Tetragonal SrPbIn2Al2Te8 from first principles

SrPbIn2Al2Te8 was modelled from BaInAlTe4 (P4/nbm; itself a constructed crystal) by replacing 50% of the Ba by Sr in an ordered pattern, then replacing Ba by Pb.

Method
The geometry is from r2SCAN (VASP, 520 eV cutoff) under symmetry constraints. Values from the hybrid HSE06 (VASP) and PBEsol (GPAW) follow a separate relaxation.

Computing times, on virtual CPUs of a shared Intel Xeon server
Method | k-points | One run
r2SCAN (VASP) | 3×3×4 | not given
PBEsol (GPAW) | 3×3×4 | 2.9 min on 2 CPUs
mBJ (VASP) | 3×3×4 | not given
OFR2 (VASP) | 3×3×4 | not given
HSE06 (VASP) | 2×2×2 | not given
One run is the wall time to compute the 14-atom cell from scratch, at fixed geometry with those k-points, plus any analysis of its bands, orbitals and charges, which differs between methods. Semilocal runs correct the energies, forces and stresses of HSE06 (VASP) for a coarse k-mesh, and a single run's time leaves them out.

Spin-orbit coupling is left out of the properties listed below, though the crystal holds Pb and Te. The HSE06 k-mesh is coarse, which can put its gap about 0.05 eV off.

Properties
Property | r2SCAN | HSE06 | PBEsol
Band gap (eV) | 1.15 | 1.45 | 0.72
Formation energy (eV/atom) | −0.734 | −0.724 | −0.554
Volume per atom (Å³) | 35.25 | 34.81 | 33.07
Bulk modulus (GPa) | 26 | n/a | 27
Harmonic-mean electron mass (m_e) | 0.190 | 0.184 | n/a
Harmonic-mean hole mass (m_e) | 0.61 | 0.57 | 0.53

In r2SCAN the gap is indirect; the valence edge is mainly Te p; the conduction edge is mainly In s and Te p.

Stability
At 0 K, PBEsol finds no imaginary vibration at the zone centre.

Structure
The crystal is tetragonal (P422). Its primitive cell in POSCAR format:
SrPbIn2Al2Te8
1.0
8.3606 0 0
0 8.3606 0
0 0 7.0599
Al In Te Sr Pb
2 2 8 1 1
Direct
0.5 0 0
0 0.5 0
0.5 0 0.5
0 0.5 0.5
0.8212 0.6738 0.2307
0.6738 0.8212 0.7693
0.3262 0.8212 0.2307
0.1788 0.6738 0.7693
0.1788 0.3262 0.2307
0.3262 0.1788 0.7693
0.6738 0.1788 0.2307
0.8212 0.3262 0.7693
0 0 0
0.5 0.5 0

Sr has 8 Te at 3.51 Å; Al has 4 Te at 2.65 Å; In has 4 Te at 2.82 Å.